Relaxed point defects in CrVO4 (Cmcm)

Each is one defect in a periodic cell, named by the atoms that it adds and removes. Nearby atoms may have rearranged, and its site needn't be the most stable one. Unless it was free, the lattice is the bulk crystal's, which may come from another functional.

One Cr vacancy (Cr15O64V16), relaxed in r2SCAN+U:
95
Lattice="-11.1395 0 0 5.5697 -8.2498 6.0148 0 16.4996 0" pbc="T T T"
O 0.012 2.219 0.052
O -5.558 1.952 0.165
O -8.322 6.075 0.176
O -2.793 6.075 0.175
O -5.557 10.193 0.178
O 0.013 10.197 0.154
O -8.364 14.343 0.191
O -2.746 14.345 0.191
V 0.01 2.977 1.43
V -8.311 -1.194 1.529
V -2.801 -1.191 1.529
O -6.858 -0.18 1.497
O -4.258 -0.179 1.496
V -5.558 2.938 1.494
O -7.036 3.94 1.491
O -4.081 3.941 1.49
O -9.638 3.968 1.481
O -1.48 3.969 1.48
V -8.318 7.065 1.501
V -2.796 7.066 1.5
O -6.826 8.063 1.506
O -4.288 8.064 1.507
O -1.307 8.072 1.484
O 1.332 8.071 1.484
V -5.557 11.187 1.502
V 0.012 11.193 1.476
O -9.647 12.201 1.489
O -7.033 12.201 1.494
O -4.082 12.203 1.495
O -1.467 12.201 1.49
O 1.367 -0.154 1.823
O -1.353 -0.14 1.819
O -8.279 -2.194 2.833
O -2.836 -2.192 2.833
O 0.011 1.829 2.759
O -5.557 1.945 2.819
O -8.338 6.07 2.818
O -2.776 6.07 2.818
O -5.557 10.213 2.832
O 0.013 10.198 2.795
Cr 0.011 0.035 2.855
Cr -5.557 0.007 3.012
Cr -8.34 4.13 3.002
Cr -2.776 4.131 3.002
Cr 0.013 8.248 2.978
Cr -8.343 12.369 2.987
Cr -2.772 12.371 2.988
Cr -5.557 8.252 3.115
O -2.713 10.452 3.137
O 2.738 10.451 3.135
O -5.558 -1.94 3.184
O 0.005 -1.896 3.168
O -2.753 2.178 3.173
O 2.776 2.177 3.172
O 0.012 6.301 3.166
O -5.556 6.376 3.259
O -6.951 8.403 4.225
O -4.163 8.402 4.225
V -2.76 9.445 4.445
V 2.785 9.445 4.445
O -4.075 -3.943 4.491
O -1.458 -3.936 4.489
O 1.481 -3.934 4.486
O 4.099 -3.943 4.491
V -5.558 -2.943 4.502
V 0.011 -2.923 4.483
O -6.877 0.179 4.496
O -4.236 0.178 4.495
O -1.243 0.185 4.466
O 1.274 0.185 4.471
V -2.748 1.181 4.488
V 2.775 1.184 4.491
O -4.053 4.274 4.504
O -1.459 4.307 4.498
O 1.483 4.308 4.5
O 4.078 4.275 4.504
V 0.012 5.321 4.496
O -1.283 8.429 4.488
O 1.308 8.429 4.488
V -5.557 5.292 4.562
O -2.816 -6.09 5.797
O 2.838 -6.088 5.795
O -5.557 -1.953 5.827
O 0.012 -1.957 5.817
O -2.75 2.169 5.813
O 2.776 2.172 5.815
O 0.012 6.313 5.823
O -5.555 6.07 5.941
Cr -2.775 -4.132 6
Cr 2.797 -4.131 5.998
Cr -5.557 -0.002 6.004
Cr 0.014 0 6.005
Cr -2.776 4.125 5.997
Cr 2.801 4.128 5.998
Cr 0.013 8.26 5.984
